Relaxed point defects in Hf2ZrN4 (Cmcm)

Each is one defect in a periodic cell, named by the atoms that it adds and removes. Nearby atoms may have rearranged, and its site needn't be the most stable one. Unless it was free, the lattice is the bulk crystal's, which may come from another functional.

Zr in place of one N atom (Hf28N55Zr15, charge +6, atomic moments summing to 0.5 μB), loosely relaxed in r2SCAN:
98
Lattice="0 -10.3618 0 0 0 10.4246 -10.867 -5.1809 0" pbc="T T T"
N -10.858 -15.511 0.004
N -6.201 -10.342 0.037
N -3.088 -10.322 0.007
N -7.749 -5.167 0.007
N -4.655 -5.169 0.002
N -1.502 -5.224 0.005
Hf -10.745 -11.834 0.292
Hf -3.221 -6.584 0.515
Hf -4.654 -11.705 0.747
Hf -9.315 -6.522 0.727
Hf -1.534 -1.273 0.684
Hf -7.74 -11.709 0.765
Hf -6.236 -6.543 0.767
N -9.345 -13.127 1.231
N -4.656 -7.961 1.241
N -1.522 -7.897 1.228
N -3.086 -2.765 1.248
N -0.002 -2.77 1.25
N -6.187 -13.153 1.267
N -7.792 -7.975 1.265
Zr -10.78 -14.422 2.605
N -1.541 -10.653 2.603
N -7.847 -10.604 2.603
N -4.641 -10.643 2.603
Zr -6.181 -9.182 2.609
Zr -3.125 -9.202 2.607
Zr -9.219 -9.014 2.606
Zr -1.253 -6.385 2.604
N -9.288 -5.478 2.603
N -6.182 -5.448 2.604
N -2.937 -5.447 2.604
Zr -7.737 -3.982 2.609
Zr -4.702 -3.952 2.605
Zr -1.61 -3.532 2.602
N -6.186 -13.149 3.943
N -7.789 -7.968 3.946
N -9.345 -13.124 3.98
N -4.655 -7.956 3.968
N -1.52 -7.894 3.983
N -3.086 -2.758 3.962
N 0.001 -2.765 3.96
Hf -7.742 -11.706 4.445
Hf -6.236 -6.539 4.443
Hf -4.654 -11.703 4.462
Hf -9.316 -6.519 4.481
Hf -1.537 -1.273 4.524
Hf -3.221 -6.579 4.694
Hf -10.746 -11.834 4.915
N -10.858 -15.513 5.211
N -6.202 -10.339 5.165
N -3.086 -10.32 5.2
N -7.748 -5.166 5.201
N -4.655 -5.171 5.212
N -1.503 -5.225 5.208
N -9.288 -10.393 5.306
Hf -9.225 -14.241 6.018
Hf -1.572 -9.052 6.045
Hf -10.858 -8.972 5.959
Hf -7.76 -8.984 5.979
Hf -4.7 -9.024 5.993
Hf -6.18 -3.8 5.969
Hf -3.083 -3.785 5.964
N -7.724 -12.745 6.457
N -9.309 -7.563 6.459
N -6.209 -7.556 6.457
N -3.097 -7.59 6.49
N -4.624 -2.378 6.454
N -1.539 -2.382 6.466
N -10.824 -12.812 6.582
Zr -6.183 -11.57 7.814
Zr -3.105 -11.585 7.815
Zr -9.226 -11.488 7.813
N -10.862 -10.058 7.817
N -4.64 -10.085 7.816
N -1.54 -10.095 7.819
N -7.704 -10.047 7.816
Zr -10.84 -6.416 7.811
Zr -7.734 -6.39 7.814
Zr -4.685 -6.347 7.812
Zr -1.557 -6.294 7.809
N -9.304 -4.922 7.818
N -6.198 -4.882 7.818
N -3.093 -4.87 7.818
N -10.825 -12.81 9.048
N -3.098 -7.587 9.139
N -7.724 -12.74 9.173
N -9.311 -7.559 9.17
N -6.21 -7.551 9.174
N -4.621 -2.375 9.176
N -1.539 -2.379 9.164
Hf -9.226 -14.234 9.614
Hf -4.7 -9.019 9.637
Hf -1.572 -9.044 9.585
Hf -10.859 -8.966 9.671
Hf -7.762 -8.982 9.651
Hf -6.18 -3.797 9.663
Hf -3.083 -3.78 9.67
N -9.287 -10.393 10.323
